Computed properties of La2Pd7AlP3 (I-4m2)

La2Pd7AlP3 was modelled from Ca2Pd7AlP3 (I-4m2; itself a constructed crystal) by replacing Ca by La.

r2SCAN: meta-GGA DFT (VASP), gave the structure
PBEsol: plane-wave DFT (VASP), relaxed for itself
PET-OMat-S: machine-learned potential, relaxed for itself

Computing times, on virtual CPUs of a shared Intel Xeon server
Method | k-points | One run
r2SCAN (VASP) | 8×8×8 | 5.8 min on 8 CPUs
PBEsol (VASP) | 8×8×8 | 5.3 min on 4 CPUs
OFR2 (VASP) | 8×8×8 | 6.2 min on 6 CPUs
LAK (VASP) | 8×8×8 | 9.2 min on 4 CPUs
PET-OMat-S | n/a | under 1 s on 1 CPU
One run is the wall time to compute the 13-atom cell from scratch, at fixed geometry with those k-points, plus any analysis of its bands, orbitals and charges, which differs between methods.

The formation energy's elemental references include orthorhombic P. The density of states is a broadened average over interpolated bands, and can be 20% or more from the value at the Fermi level itself.

The crystal is tetragonal (I-4m2). Its primitive cell in POSCAR format:
La2Pd7AlP3
1.0
0 -4.1724 0
-4.1724 0 0
2.0862 -2.0862 -13.1106
Al P La Pd
1 3 2 7
Direct
0.5 0.5 0
0.25 0.25 0.5
0.1146 0.8854 0.7708
0.8854 0.1146 0.2292
0.3372 0.6628 0.3256
0.6628 0.3372 0.6744
0 0 0
0.2075 0.7925 0.585
0.7925 0.2075 0.415
0.0669 0.4331 0.8662
0.4331 0.0669 0.1338
0.5679 0.9321 0.8643
0.9321 0.5679 0.1357

Method | Formation energy (eV/atom) | Volume per atom (Å³) | Bulk modulus (GPa) | Density of states within 0.4 eV of E_F (states/eV per atom)
r2SCAN | −1.041 | 17.56 | n/a | 0.37
PBEsol | −1.011 | 17.08 | n/a | 0.40
PET-OMat-S | −0.980 | 17.76 | 126 | n/a

It has no band gap in r2SCAN.

At 0 K, PET-OMat-S finds no imaginary vibration in a supercell of 52 atoms.